Relaxed structures from a DFT study of Sc on Ga's site at the inversion domain boundary of the type IDB* on (10-10) in GaN (P63mc)

They can include metastable forms and reference structures, such as a clean host or a free molecule. Learned potentials proposed many of the starting structures, and made any amorphous part.

A guest at one site (Ga143N144Sc), relaxed in r2SCAN:
288
Lattice="9.551 0 0 0 10.3685 0 0 0 33.1744" pbc="T T T"
Ga 3.194 10.331 0.833
Ga 9.541 10.331 0.833
N 3.195 3.198 0.859
N 6.368 3.191 0.868
N 9.54 3.198 0.859
Ga 3.191 5.146 0.865
Ga 6.368 5.146 0.87
Ga 9.544 5.146 0.865
N 0.001 8.374 0.865
N 3.184 8.374 0.865
N 6.368 8.378 0.868
Ga 6.368 10.331 0.867
N 1.592 0.634 1.67
N 4.773 0.596 1.79
N 7.962 0.596 1.79
Ga 1.592 2.571 1.755
Ga 4.777 2.552 1.788
Ga 7.958 2.552 1.788
N 1.592 5.761 1.785
N 4.777 5.787 1.79
N 7.958 5.787 1.79
Ga 1.592 7.714 1.78
Ga 4.776 7.74 1.788
Ga 7.959 7.74 1.788
Sc 1.592 0.001 3.63
N 1.592 3.158 3.629
N 4.785 3.198 3.625
N 7.95 3.198 3.625
Ga 1.592 5.134 3.633
Ga 4.782 5.147 3.63
Ga 7.953 5.147 3.63
N 1.592 8.295 3.629
N 4.775 8.372 3.631
N 7.96 8.372 3.631
Ga 4.795 10.33 3.641
Ga 7.94 10.33 3.641
Ga 6.368 2.547 4.546
Ga 3.189 7.708 4.548
Ga 6.368 7.732 4.545
Ga 9.546 7.708 4.548
N 3.276 0.634 4.616
N 6.368 0.599 4.56
N 9.459 0.634 4.616
Ga 3.21 2.567 4.562
Ga 9.526 2.567 4.562
N 3.188 5.759 4.557
N 6.368 5.784 4.555
N 9.547 5.759 4.557
N 3.186 3.205 6.403
N 6.368 3.198 6.389
N 9.549 3.205 6.403
Ga 3.185 5.146 6.412
Ga 6.368 5.144 6.403
Ga 9.55 5.146 6.412
N 3.186 8.383 6.387
N 6.368 8.386 6.386
N 9.549 8.382 6.387
Ga 3.205 10.331 6.432
Ga 6.368 10.332 6.411
Ga 9.53 10.331 6.432
N 1.592 0.585 7.291
N 4.789 0.587 7.316
N 7.947 0.587 7.316
Ga 1.592 2.569 7.28
Ga 4.779 2.568 7.286
Ga 7.956 2.568 7.286
N 1.592 5.779 7.286
N 4.779 5.775 7.288
N 7.956 5.775 7.288
Ga 1.592 7.759 7.276
Ga 4.778 7.755 7.278
Ga 7.957 7.755 7.278
Ga 1.592 0.659 9.239
N 1.592 2.64 9.227
N 4.777 2.643 9.233
N 7.958 2.643 9.233
Ga 1.592 5.846 9.233
Ga 4.776 5.844 9.235
Ga 7.959 5.844 9.235
N 1.592 7.827 9.223
N 4.776 7.825 9.224
N 7.959 7.825 9.224
Ga 4.781 0.661 9.253
Ga 7.954 0.661 9.253
N 0.001 0.03 10.127
N 3.183 0.03 10.127
N 6.368 0.027 10.139
Ga 0.001 3.27 10.108
Ga 3.183 3.27 10.108
Ga 6.368 3.272 10.113
N 0.001 5.215 10.12
N 3.183 5.215 10.12
N 6.368 5.216 10.123
Ga 0 8.454 10.106
Ga 3.184 8.454 10.106
Ga 6.368 8.452 10.109
Ga 0.001 0.682 11.966
Ga 3.183 0.682 11.966
Ga 6.368 0.682 11.973
N 0.001 2.632 11.955
N 3.184 2.632 11.955
N 6.368 2.632 11.959
Ga 0 5.866 11.962
Ga 3.184 5.866 11.962
Ga 6.368 5.866 11.964
N 0 7.816 11.953
N 3.184 7.816 11.953
N 6.368 7.815 11.956
N 1.592 0.038 12.876
N 4.774 0.038 12.878
N 7.961 0.038 12.878
Ga 1.592 3.269 12.871
Ga 4.775 3.269 12.872
Ga 7.96 3.269 12.872
N 1.592 5.223 12.872
N 4.775 5.223 12.873
N 7.96 5.223 12.873
Ga 1.592 8.452 12.87
Ga 4.775 8.452 12.871
Ga 7.96 8.452 12.871
Ga 1.592 0.678 14.713
Ga 4.775 0.678 14.715
Ga 7.96 0.678 14.715
N 1.592 2.631 14.711
N 4.775 2.631 14.711
N 7.96 2.631 14.711
Ga 1.592 5.862 14.711
Ga 4.775 5.862 14.711
Ga 7.96 5.862 14.711
N 1.592 7.815 14.709
N 4.776 7.815 14.71
N 7.96 7.815 14.71
N 0.001 0.038 15.629
N 3.183 0.038 15.629
N 6.368 0.038 15.629
Ga 0 3.269 15.628
Ga 3.184 3.269 15.628
Ga 6.368 3.269 15.628
N 0 5.222 15.627
N 3.184 5.222 15.627
N 6.368 5.222 15.627
Ga 0 8.453 15.627
Ga 3.184 8.453 15.627
Ga 6.368 8.453 15.627
Ga 0 0.677 17.466
Ga 3.184 0.677 17.466
Ga 6.368 0.677 17.466
N 0 2.63 17.465
N 3.184 2.63 17.465
N 6.368 2.63 17.465
Ga 0 5.861 17.465
Ga 3.184 5.861 17.465
Ga 6.368 5.861 17.465
N 0 7.814 17.464
N 3.184 7.814 17.464
N 6.368 7.814 17.464
N 1.592 0.038 18.383
N 4.776 0.038 18.382
N 7.959 0.038 18.382
Ga 1.592 3.27 18.381
Ga 4.776 3.27 18.381
Ga 7.959 3.27 18.381
N 1.592 5.222 18.382
N 4.776 5.222 18.382
N 7.959 5.222 18.382
Ga 1.592 8.454 18.381
Ga 4.776 8.454 18.381
Ga 7.959 8.454 18.381
Ga 1.592 0.675 20.221
Ga 4.776 0.675 20.221
Ga 7.959 0.675 20.221
N 1.592 2.629 20.219
N 4.776 2.629 20.219
N 7.959 2.629 20.219
Ga 1.592 5.859 20.221
Ga 4.776 5.859 20.221
Ga 7.959 5.859 20.221
N 1.592 7.813 20.219
N 4.776 7.813 20.219
N 7.959 7.813 20.219
N 0 0.038 21.136
N 3.184 0.038 21.136
N 6.368 0.038 21.136
Ga 0 3.273 21.129
Ga 3.184 3.273 21.129
Ga 6.368 3.273 21.129
N 0 5.222 21.137
N 3.184 5.222 21.137
N 6.368 5.222 21.136
Ga 0 8.457 21.128
Ga 3.184 8.457 21.128
Ga 6.368 8.457 21.128
Ga 0 0.676 22.982
Ga 3.184 0.676 22.982
Ga 6.368 0.676 22.982
N 0 2.62 22.969
N 3.184 2.62 22.969
N 6.368 2.62 22.969
Ga 0 5.86 22.983
Ga 3.184 5.86 22.983
Ga 6.368 5.86 22.983
N 0 7.804 22.968
N 3.184 7.804 22.968
N 6.368 7.804 22.968
N 1.592 0.047 23.862
N 4.775 0.047 23.861
N 7.96 0.047 23.861
Ga 1.592 3.25 23.855
Ga 4.776 3.25 23.854
Ga 7.96 3.25 23.854
N 1.592 5.232 23.864
N 4.776 5.232 23.863
N 7.96 5.232 23.863
Ga 1.592 8.434 23.854
Ga 4.776 8.434 23.854
Ga 7.96 8.434 23.854
N 1.592 3.184 25.801
N 4.775 3.184 25.8
N 7.96 3.184 25.8
Ga 1.592 5.165 25.809
Ga 4.775 5.165 25.809
Ga 7.96 5.165 25.809
N 1.592 8.368 25.8
N 4.775 8.368 25.799
N 7.96 8.368 25.799
Ga 1.592 10.349 25.807
Ga 4.775 10.349 25.806
Ga 7.96 10.349 25.806
N 0 0.611 26.692
N 3.184 0.611 26.692
N 6.368 0.611 26.688
Ga 0 2.555 26.68
Ga 3.184 2.555 26.68
Ga 6.368 2.555 26.678
N 0 5.795 26.696
N 3.184 5.795 26.696
N 6.368 5.795 26.694
Ga 0 7.739 26.68
Ga 3.184 7.739 26.68
Ga 6.368 7.739 26.678
N 0 3.193 28.527
N 3.184 3.193 28.527
N 6.368 3.193 28.524
Ga 0 5.142 28.536
Ga 3.184 5.142 28.536
Ga 6.368 5.142 28.534
N 0 8.377 28.527
N 3.184 8.377 28.527
N 6.368 8.376 28.525
Ga 0 10.327 28.532
Ga 3.184 10.327 28.532
Ga 6.368 10.326 28.525
N 1.592 0.602 29.44
N 4.779 0.602 29.436
N 7.956 0.602 29.436
Ga 1.592 2.556 29.443
Ga 4.777 2.556 29.441
Ga 7.958 2.556 29.441
N 1.592 5.786 29.447
N 4.776 5.785 29.446
N 7.959 5.785 29.446
Ga 1.592 7.74 29.443
Ga 4.777 7.739 29.442
Ga 7.959 7.739 29.442
N 1.592 3.192 31.284
N 4.778 3.194 31.28
N 7.957 3.194 31.28
Ga 1.592 5.145 31.286
Ga 4.777 5.146 31.285
Ga 7.958 5.146 31.285
N 1.592 8.378 31.283
N 4.778 8.376 31.282
N 7.957 8.376 31.282
Ga 1.592 10.331 31.277
Ga 4.783 10.328 31.272
Ga 7.952 10.328 31.272
N 3.195 0.601 32.176
N 6.368 0.6 32.202
N 9.54 0.601 32.176
Ga 3.188 2.554 32.196
Ga 6.368 2.554 32.202
Ga 9.547 2.554 32.196
N -0.001 5.786 32.201
N 3.185 5.786 32.201
N 6.368 5.784 32.206
Ga 3.185 7.738 32.199
Ga 6.368 7.738 32.204
Ga 9.55 7.738 32.199

A guest at one site (Ga143N144Sc), relaxed in r2SCAN:
288
Lattice="9.551 0 0 0 10.3685 0 0 0 33.1744" pbc="T T T"
N 3.276 3.229 0.81
N 9.458 3.229 0.81
N 6.367 3.194 0.866
Ga 6.367 5.146 0.873
Ga 3.209 5.166 0.856
Ga 9.525 5.166 0.856
N 3.187 8.356 0.868
N 6.367 8.381 0.87
N 9.547 8.356 0.868
Ga 3.189 10.309 0.869
Ga 6.367 10.332 0.871
Ga 9.546 10.309 0.869
N 1.592 0.524 1.795
N 4.775 0.598 1.793
N 7.96 0.598 1.793
Sc 1.592 2.596 1.797
Ga 4.795 2.554 1.786
Ga 7.939 2.554 1.786
N 1.592 5.752 1.796
N 4.784 5.793 1.8
N 7.95 5.793 1.8
Ga 1.592 7.727 1.793
Ga 4.781 7.74 1.795
Ga 7.953 7.74 1.795
N 4.773 3.191 3.635
N 7.962 3.191 3.635
Ga 4.776 5.148 3.637
Ga 7.958 5.148 3.637
N 1.592 8.358 3.64
N 4.777 8.383 3.634
N 7.958 8.383 3.634
Ga 1.592 10.312 3.645
Ga 4.776 10.337 3.638
Ga 7.959 10.337 3.638
Ga 1.592 5.167 3.671
N 1.592 3.229 3.757
Ga 6.367 7.736 4.547
N 0 0.599 4.56
N 3.183 0.599 4.56
N 6.367 0.603 4.557
Ga 3.194 2.553 4.586
Ga 6.367 2.553 4.55
Ga 9.54 2.553 4.586
N 3.195 5.792 4.565
N 6.367 5.785 4.556
N 9.54 5.792 4.565
Ga 3.19 7.737 4.553
Ga 9.544 7.737 4.553
N 3.195 3.205 6.42
N 6.367 3.204 6.393
N 9.539 3.205 6.42
Ga 3.187 5.149 6.411
Ga 6.367 5.15 6.405
Ga 9.547 5.149 6.411
N 3.184 8.389 6.393
N 6.367 8.388 6.389
N 9.55 8.389 6.393
Ga 3.185 10.333 6.41
Ga 6.367 10.333 6.405
Ga 9.55 10.333 6.41
N 1.592 0.594 7.288
N 4.778 0.591 7.291
N 7.957 0.591 7.291
Ga 1.592 2.577 7.287
Ga 4.784 2.573 7.293
Ga 7.951 2.573 7.293
N 1.592 5.776 7.286
N 4.778 5.779 7.289
N 7.956 5.779 7.289
Ga 1.592 7.757 7.278
Ga 4.777 7.759 7.28
Ga 7.957 7.759 7.28
Ga 1.592 0.657 9.235
Ga 4.776 0.654 9.237
Ga 7.958 0.654 9.237
N 1.592 2.638 9.232
N 4.779 2.635 9.236
N 7.956 2.635 9.236
Ga 1.592 5.841 9.233
Ga 4.776 5.842 9.234
Ga 7.958 5.842 9.234
N 1.592 7.822 9.224
N 4.776 7.824 9.226
N 7.959 7.824 9.226
N 0 0.026 10.121
N 3.183 0.026 10.121
N 6.367 0.025 10.124
Ga -0.001 3.266 10.109
Ga 3.184 3.266 10.109
Ga 6.367 3.267 10.115
N -0.001 5.211 10.119
N 3.184 5.211 10.119
N 6.367 5.211 10.122
Ga 6.367 8.45 10.108
Ga 0 8.45 10.106
Ga 3.183 8.45 10.106
Ga 0 0.679 11.962
Ga 3.183 0.679 11.962
Ga 6.367 0.679 11.963
N 0 2.629 11.956
N 3.184 2.629 11.956
N 6.367 2.628 11.96
Ga 0 5.863 11.96
Ga 3.183 5.863 11.96
Ga 6.367 5.863 11.962
N 0 7.813 11.953
N 3.183 7.813 11.953
N 6.367 7.813 11.954
N 1.592 0.035 12.872
N 4.775 0.035 12.872
N 7.959 0.035 12.872
Ga 1.592 3.265 12.87
Ga 4.775 3.266 12.872
Ga 7.96 3.266 12.872
N 1.592 5.22 12.871
N 4.775 5.22 12.872
N 7.959 5.22 12.872
Ga 1.592 8.45 12.869
Ga 4.775 8.45 12.869
Ga 7.959 8.45 12.869
Ga 1.592 0.675 14.71
Ga 4.775 0.675 14.71
Ga 7.959 0.675 14.71
N 1.592 2.628 14.709
N 4.775 2.628 14.71
N 7.959 2.628 14.71
Ga 1.592 5.86 14.709
Ga 4.775 5.86 14.71
Ga 7.959 5.86 14.71
N 1.592 7.812 14.708
N 4.775 7.812 14.708
N 7.959 7.812 14.708
N 0 0.036 15.626
N 3.183 0.036 15.626
N 6.367 0.036 15.626
Ga 0 3.267 15.626
Ga 3.183 3.267 15.626
Ga 6.367 3.267 15.626
N 0 5.22 15.626
N 3.183 5.22 15.626
N 6.367 5.22 15.626
Ga 0 8.451 15.625
Ga 3.183 8.451 15.625
Ga 6.367 8.451 15.625
Ga 0 0.675 17.464
Ga 3.183 0.675 17.464
Ga 6.367 0.675 17.464
N 0 2.628 17.463
N 3.183 2.628 17.463
N 6.367 2.628 17.463
Ga 0 5.859 17.463
Ga 3.183 5.859 17.463
Ga 6.367 5.859 17.463
N 0 7.813 17.463
N 3.183 7.813 17.463
N 6.367 7.813 17.463
N 1.592 0.036 18.38
N 4.775 0.036 18.38
N 7.959 0.036 18.38
Ga 1.592 3.268 18.379
Ga 4.775 3.268 18.379
Ga 7.959 3.268 18.379
N 1.592 5.221 18.38
N 4.775 5.221 18.38
N 7.959 5.221 18.38
Ga 1.592 8.452 18.379
Ga 4.775 8.452 18.379
Ga 7.959 8.452 18.379
Ga 1.592 0.674 20.22
Ga 4.775 0.674 20.22
Ga 7.959 0.674 20.22
N 1.592 2.628 20.217
N 4.775 2.628 20.217
N 7.959 2.628 20.217
Ga 1.592 5.858 20.219
Ga 4.775 5.858 20.219
Ga 7.959 5.858 20.219
N 1.592 7.813 20.217
N 4.775 7.813 20.217
N 7.959 7.813 20.217
N 0 0.037 21.135
N 3.183 0.037 21.135
N 6.367 0.037 21.135
Ga 0 3.272 21.126
Ga 3.183 3.272 21.126
Ga 6.367 3.272 21.126
N 0 5.222 21.134
N 3.183 5.222 21.134
N 6.367 5.222 21.134
Ga 0 8.456 21.127
Ga 3.183 8.456 21.127
Ga 6.367 8.456 21.127
Ga 0 0.675 22.982
Ga 3.183 0.675 22.982
Ga 6.367 0.675 22.982
N 0 2.619 22.966
N 3.183 2.619 22.966
N 6.367 2.62 22.966
Ga 0 5.86 22.981
Ga 3.183 5.86 22.981
Ga 6.367 5.86 22.981
N 0 7.804 22.967
N 3.183 7.804 22.967
N 6.367 7.804 22.968
N 1.592 0.047 23.863
N 4.775 0.047 23.862
N 7.959 0.047 23.862
Ga 1.592 3.25 23.852
Ga 4.775 3.251 23.85
Ga 7.96 3.251 23.85
N 1.592 5.231 23.861
N 4.775 5.232 23.86
N 7.959 5.232 23.86
Ga 1.592 8.434 23.854
Ga 4.775 8.434 23.853
Ga 7.959 8.434 23.853
N 1.592 3.183 25.796
N 4.774 3.183 25.794
N 7.961 3.183 25.794
Ga 1.592 5.165 25.807
Ga 4.775 5.164 25.806
Ga 7.96 5.164 25.806
N 1.592 8.368 25.8
N 4.775 8.368 25.799
N 7.96 8.368 25.799
Ga 1.592 10.348 25.808
Ga 4.775 10.348 25.807
Ga 7.96 10.348 25.807
N 0 0.61 26.695
N 3.183 0.61 26.695
N 6.367 0.61 26.692
Ga 0 2.555 26.676
Ga 3.183 2.555 26.676
Ga 6.367 2.554 26.669
N 0 5.795 26.693
N 3.184 5.795 26.693
N 6.367 5.795 26.69
Ga 0 7.739 26.68
Ga 3.183 7.739 26.68
Ga 6.367 7.739 26.678
N 0 3.193 28.522
N 3.183 3.193 28.522
N 6.367 3.194 28.51
Ga 0 5.143 28.534
Ga 3.184 5.143 28.534
Ga 6.367 5.143 28.529
N 0 8.377 28.528
N 3.183 8.377 28.528
N 6.367 8.377 28.525
Ga 0 10.327 28.535
Ga 3.183 10.327 28.535
Ga 6.367 10.325 28.532
N 1.592 0.603 29.447
N 4.776 0.601 29.444
N 7.958 0.601 29.444
Ga 1.592 2.557 29.439
Ga 4.781 2.555 29.427
Ga 7.954 2.555 29.427
N 1.592 5.786 29.445
N 4.777 5.787 29.442
N 7.957 5.787 29.442
Ga 1.592 7.741 29.445
Ga 4.776 7.741 29.443
Ga 7.958 7.741 29.443
N 1.592 3.19 31.282
N 4.788 3.194 31.258
N 7.946 3.194 31.258
Ga 1.592 5.145 31.284
Ga 4.778 5.146 31.28
Ga 7.956 5.146 31.28
N 1.592 8.382 31.284
N 4.778 8.379 31.283
N 7.956 8.379 31.283
Ga 1.592 10.334 31.287
Ga 4.778 10.331 31.284
Ga 7.956 10.331 31.284
N 3.186 0.599 32.206
N 6.367 0.604 32.206
N 9.548 0.599 32.206
Ga 3.206 2.557 32.177
Ga 6.367 2.559 32.198
Ga 9.529 2.557 32.177
N 3.185 5.792 32.192
N 6.367 5.784 32.207
N 9.549 5.792 32.192
Ga 3.185 7.74 32.197
Ga 6.367 7.739 32.206
Ga 9.549 7.74 32.197

A guest at one site (Ga143N144Sc), relaxed in r2SCAN:
288
Lattice="9.551 0 0 0 10.3685 0 0 0 33.1744" pbc="T T T"
Sc 0 0.003 0.87
N 0 3.159 0.871
N 3.193 3.2 0.867
N 6.359 3.2 0.867
Ga 0 5.134 0.874
Ga 3.19 5.148 0.871
Ga 6.362 5.148 0.871
N 0 8.299 0.872
N 3.183 8.374 0.874
N 6.368 8.374 0.874
Ga 3.204 10.331 0.881
Ga 6.348 10.331 0.881
N 4.776 0.601 1.802
Ga 1.618 2.572 1.81
Ga 4.776 2.552 1.794
Ga 7.934 2.572 1.81
N 1.596 5.762 1.799
N 4.776 5.787 1.797
N 7.955 5.762 1.799
Ga 1.597 7.714 1.797
Ga 4.776 7.738 1.795
Ga 7.954 7.714 1.797
N 1.685 0.636 1.857
N 7.867 0.636 1.857
N 1.594 3.199 3.649
N 4.776 3.191 3.635
N 7.958 3.199 3.649
Ga 1.594 5.148 3.646
Ga 4.776 5.147 3.638
Ga 7.958 5.148 3.646
N 1.595 8.375 3.635
N 4.776 8.38 3.635
N 7.957 8.375 3.635
Ga 4.776 10.335 3.645
Ga 1.614 10.333 3.666
Ga 7.937 10.333 3.666
Ga 0 7.737 4.548
N 0 0.597 4.56
N 3.197 0.601 4.584
N 6.355 0.6 4.584
Ga 0 2.548 4.551
Ga 3.187 2.549 4.556
Ga 6.365 2.549 4.556
N 0 5.788 4.557
N 3.187 5.785 4.559
N 6.365 5.785 4.559
Ga 3.187 7.734 4.551
Ga 6.365 7.734 4.551
N 0 3.201 6.392
N 3.186 3.203 6.395
N 6.366 3.203 6.395
Ga 0 5.147 6.405
Ga 3.185 5.147 6.407
Ga 6.367 5.147 6.407
N 0 8.387 6.39
N 3.185 8.385 6.393
N 6.367 8.385 6.393
Ga 0 10.331 6.41
Ga 3.189 10.329 6.422
Ga 6.363 10.329 6.422
N 1.592 0.59 7.292
N 4.776 0.59 7.304
N 7.96 0.59 7.292
Ga 1.592 2.572 7.28
Ga 4.776 2.571 7.285
Ga 7.959 2.572 7.28
N 1.592 5.775 7.286
N 4.776 5.774 7.289
N 7.96 5.775 7.286
Ga 1.592 7.755 7.277
Ga 4.776 7.754 7.28
Ga 7.96 7.755 7.277
Ga 1.592 0.659 9.236
Ga 4.776 0.66 9.244
Ga 7.96 0.659 9.236
N 1.592 2.64 9.226
N 4.776 2.641 9.23
N 7.959 2.64 9.226
Ga 1.592 5.842 9.232
Ga 4.776 5.842 9.234
Ga 7.96 5.842 9.232
N 1.592 7.824 9.223
N 4.776 7.823 9.225
N 7.96 7.824 9.223
N 0 0.028 10.122
N 3.182 0.028 10.124
N 6.369 0.028 10.124
Ga 0 3.268 10.105
Ga 3.183 3.269 10.107
Ga 6.369 3.269 10.107
N 0 5.212 10.119
N 3.183 5.213 10.12
N 6.368 5.213 10.12
Ga 0 8.452 10.104
Ga 3.184 8.452 10.105
Ga 6.368 8.452 10.105
Ga 0 0.68 11.961
Ga 3.183 0.68 11.963
Ga 6.369 0.68 11.963
N 0 2.63 11.952
N 3.184 2.63 11.953
N 6.368 2.63 11.953
Ga 0 5.864 11.959
Ga 3.184 5.865 11.96
Ga 6.368 5.865 11.96
N 0 7.814 11.951
N 3.184 7.814 11.952
N 6.368 7.814 11.952
N 1.592 0.036 12.872
N 4.776 0.036 12.871
N 7.96 0.036 12.872
Ga 1.592 3.267 12.868
Ga 4.776 3.267 12.868
Ga 7.96 3.267 12.868
N 1.592 5.221 12.87
N 4.776 5.221 12.87
N 7.96 5.221 12.87
Ga 1.592 8.451 12.867
Ga 4.776 8.451 12.867
Ga 7.96 8.451 12.867
Ga 1.592 0.676 14.709
Ga 4.776 0.676 14.709
Ga 7.96 0.676 14.709
N 1.592 2.629 14.707
N 4.776 2.629 14.707
N 7.96 2.629 14.707
Ga 1.592 5.86 14.708
Ga 4.776 5.86 14.708
Ga 7.96 5.86 14.708
N 1.592 7.813 14.707
N 4.776 7.813 14.707
N 7.96 7.813 14.707
N 0 0.036 15.625
N 3.184 0.036 15.625
N 6.368 0.036 15.625
Ga 0 3.268 15.624
Ga 3.184 3.268 15.624
Ga 6.368 3.268 15.624
N 0 5.221 15.624
N 3.184 5.221 15.624
N 6.368 5.221 15.624
Ga 0 8.452 15.624
Ga 3.184 8.452 15.624
Ga 6.368 8.452 15.624
Ga 0 0.675 17.462
Ga 3.184 0.675 17.462
Ga 6.368 0.675 17.462
N 0 2.628 17.462
N 3.184 2.628 17.462
N 6.368 2.628 17.462
Ga 0 5.86 17.462
Ga 3.184 5.859 17.462
Ga 6.368 5.859 17.462
N 0 7.813 17.461
N 3.184 7.813 17.461
N 6.368 7.813 17.461
N 1.592 0.036 18.378
N 4.776 0.036 18.378
N 7.96 0.036 18.378
Ga 1.592 3.268 18.378
Ga 4.776 3.268 18.378
Ga 7.96 3.268 18.378
N 1.592 5.221 18.379
N 4.776 5.221 18.379
N 7.96 5.221 18.379
Ga 1.592 8.452 18.377
Ga 4.776 8.452 18.377
Ga 7.96 8.452 18.377
Ga 1.592 0.674 20.217
Ga 4.776 0.674 20.217
Ga 7.96 0.674 20.217
N 1.592 2.628 20.216
N 4.776 2.628 20.216
N 7.96 2.628 20.216
Ga 1.592 5.858 20.218
Ga 4.776 5.858 20.218
Ga 7.96 5.858 20.218
N 1.592 7.812 20.215
N 4.776 7.812 20.215
N 7.96 7.812 20.215
N 0 0.037 21.133
N 3.184 0.037 21.132
N 6.368 0.037 21.132
Ga 0 3.271 21.126
Ga 3.184 3.271 21.126
Ga 6.368 3.271 21.126
N 0 5.221 21.134
N 3.184 5.221 21.133
N 6.368 5.221 21.133
Ga 0 8.456 21.126
Ga 3.184 8.456 21.125
Ga 6.368 8.456 21.125
Ga 0 0.675 22.979
Ga 3.183 0.675 22.978
Ga 6.368 0.675 22.978
N 0 2.619 22.967
N 3.184 2.619 22.966
N 6.368 2.619 22.966
Ga 0 5.859 22.981
Ga 3.184 5.859 22.98
Ga 6.368 5.859 22.98
N 0 7.803 22.966
N 3.183 7.803 22.965
N 6.368 7.803 22.965
Ga 4.776 8.432 23.849
N 1.592 0.046 23.858
N 4.776 0.044 23.853
N 7.959 0.046 23.858
Ga 1.592 3.25 23.853
Ga 4.776 3.25 23.851
Ga 7.96 3.25 23.853
N 1.592 5.231 23.861
N 4.776 5.231 23.86
N 7.96 5.231 23.861
Ga 1.592 8.433 23.852
Ga 7.96 8.433 23.852
N 1.592 3.184 25.799
N 4.776 3.185 25.796
N 7.959 3.184 25.799
Ga 1.592 5.165 25.807
Ga 4.776 5.165 25.805
Ga 7.96 5.165 25.807
N 1.592 8.368 25.798
N 4.776 8.367 25.795
N 7.959 8.368 25.798
Ga 1.593 10.35 25.803
Ga 4.776 10.349 25.796
Ga 7.959 10.35 25.803
N 0 0.612 26.686
N 3.187 0.612 26.683
N 6.364 0.612 26.683
Ga 0 2.556 26.678
Ga 3.185 2.556 26.676
Ga 6.366 2.556 26.676
N 0 5.795 26.694
N 3.185 5.795 26.693
N 6.367 5.795 26.693
Ga 0 7.74 26.678
Ga 3.185 7.739 26.677
Ga 6.367 7.739 26.677
N 0 3.193 28.527
N 3.187 3.195 28.523
N 6.365 3.195 28.523
Ga 0 5.143 28.535
Ga 3.185 5.144 28.533
Ga 6.366 5.144 28.533
N 0 8.379 28.526
N 3.186 8.376 28.524
N 6.365 8.376 28.524
Ga 0 10.329 28.526
Ga 3.192 10.326 28.52
Ga 6.36 10.326 28.52
N 1.604 0.603 29.418
N 4.776 0.602 29.444
N 7.948 0.603 29.418
Ga 1.596 2.556 29.437
Ga 4.776 2.557 29.443
Ga 7.956 2.556 29.437
N 1.593 5.787 29.444
N 4.776 5.786 29.449
N 7.958 5.787 29.444
Ga 1.593 7.741 29.44
Ga 4.776 7.74 29.445
Ga 7.958 7.741 29.44
Ga 1.602 10.332 31.25
Ga 7.949 10.332 31.25
N 1.603 3.2 31.276
N 4.776 3.192 31.285
N 7.948 3.2 31.276
Ga 1.599 5.147 31.282
Ga 4.776 5.147 31.288
Ga 7.953 5.147 31.282
N 1.592 8.375 31.282
N 4.776 8.379 31.285
N 7.96 8.375 31.282
Ga 4.776 10.332 31.285
N 0 0.636 32.085
N 3.182 0.598 32.207
N 6.37 0.598 32.207
Ga 0 2.573 32.172
Ga 3.185 2.554 32.205
Ga 6.367 2.554 32.205
N 0 5.764 32.202
N 3.185 5.789 32.207
N 6.366 5.789 32.207
Ga 0 7.717 32.198
Ga 3.184 7.742 32.206
Ga 6.367 7.742 32.206
